Relaxed surfaces of Pr4Th6H6Se15 (P63/m)

Miller indices refer to the conventional cell with roughly a = 19.7 Å, c = 4.2 Å. A slab's termination, or an adsorbate's site, needn't be the most stable one. Unless it was free, the lattice is the bulk crystal's, which may come from another functional.

A (10-10) slab (24 H, 16 Pr, 60 Se and 24 Th atoms), relaxed in r2SCAN with the first 68 atoms held:
124
Lattice="4.1755 0 0 0 19.5343 0 0 0 49.7833" pbc="T T F"
Se 3.132 0.452 15.891
Th 3.132 7.115 16.145
Se 1.044 13.197 16.407
Se 3.132 16.104 16.459
Th 1.044 2.652 16.721
Se 1.044 9.315 16.975
Pr 1.044 18.163 17.439
Se 1.044 5.588 17.705
H 3.132 11.575 17.799
H 1.044 0.869 18.142
H 3.132 7.605 18.414
Th 3.132 13.784 18.509
Se 3.132 2.829 18.842
Pr 3.132 9.767 19.253
Se 1.044 15.71 19.416
Se 3.132 18.692 19.518
Pr 3.132 5.768 19.977
Se 1.044 11.965 20
Th 1.044 1.177 20.612
Se 1.044 8.021 20.783
H 3.132 14.124 20.765
Se 1.044 4.233 21.475
H 3.132 10.122 21.545
Th 3.132 16.416 21.732
H 3.132 6.279 22.269
Se 1.044 18.249 22.337
Pr 3.132 12.394 22.353
Se 3.132 1.57 22.501
Se 1.044 14.459 22.934
Th 3.132 8.403 23.103
Se 1.044 10.517 23.646
Th 3.132 4.295 23.771
Se 1.044 6.654 24.317
Se 3.132 16.679 24.727
Se 1.044 2.855 25.056
Se 3.132 12.88 25.466
Th 1.044 15.239 26.012
Se 3.132 9.018 26.137
Th 1.044 11.132 26.68
Se 3.132 5.076 26.849
Se 1.044 17.964 27.282
Se 3.132 1.285 27.446
Pr 1.044 7.14 27.43
H 1.044 13.255 27.514
Th 1.044 3.118 28.051
H 1.044 9.412 28.239
Se 3.132 15.302 28.309
H 1.044 5.411 29.019
Se 3.132 11.513 29.001
Th 3.132 18.357 29.172
Se 3.132 7.569 29.783
Pr 1.044 13.766 29.806
Se 1.044 0.843 30.266
Se 3.132 3.825 30.367
Pr 1.044 9.767 30.531
Se 1.044 16.705 30.942
Th 1.044 5.75 31.274
H 1.044 11.93 31.369
H 3.132 18.666 31.641
H 1.044 7.96 31.984
Se 3.132 13.947 32.078
Pr 3.132 1.372 32.344
Se 3.132 10.219 32.808
Th 3.132 16.882 33.063
Se 1.044 3.43 33.324
Se 3.132 6.337 33.377
Th 1.044 12.42 33.638
Se 1.044 19.082 33.892
Se 3.132 6.361 7.557
Se 3.132 2.877 8.536
Th 1.044 5.351 9.089
Se 3.132 18.712 9.184
Th 1.044 1.289 9.825
Se 3.132 14.777 9.9
Se 1.044 8.171 10.248
Se 3.132 11.166 10.38
Pr 1.044 16.897 10.534
H 1.044 3.42 10.643
Th 1.044 12.936 11.226
Se 3.132 5.525 11.409
H 1.044 19.112 11.38
Se 3.132 1.711 12.135
Th 3.132 8.567 12.143
H 1.044 15.162 12.134
Pr 1.044 3.991 12.898
Se 3.132 17.303 12.895
Se 1.044 10.599 13.281
Se 3.132 13.568 13.469
Pr 1.044 19.528 13.637
Se 1.044 6.958 14.003
Th 1.044 15.529 14.383
H 1.044 2.158 14.472
H 3.132 8.899 14.708
H 1.044 17.718 15.088
Se 3.132 4.183 15.174
Pr 3.132 11.121 15.41
Pr 1.044 8.413 34.374
Se 1.044 15.351 34.609
H 3.132 1.816 34.696
H 1.044 10.635 35.075
H 3.132 17.377 35.311
Th 3.132 4.005 35.4
Se 3.132 12.577 35.78
Pr 3.132 0.006 36.147
Se 1.044 5.967 36.314
Se 3.132 8.935 36.503
Se 1.044 2.232 36.888
Pr 3.132 15.543 36.885
H 3.132 4.372 37.649
Th 1.044 10.967 37.64
Se 1.044 17.824 37.648
H 3.132 0.422 38.403
Se 1.044 14.01 38.374
Th 3.132 6.598 38.557
H 3.132 16.114 39.141
Pr 3.132 2.637 39.249
Se 1.044 8.368 39.403
Se 3.132 11.363 39.535
Se 1.044 4.757 39.883
Th 3.132 18.245 39.958
Se 1.044 0.822 40.599
Th 3.132 14.183 40.694
Se 1.044 16.657 41.247
Se 1.044 13.174 42.226
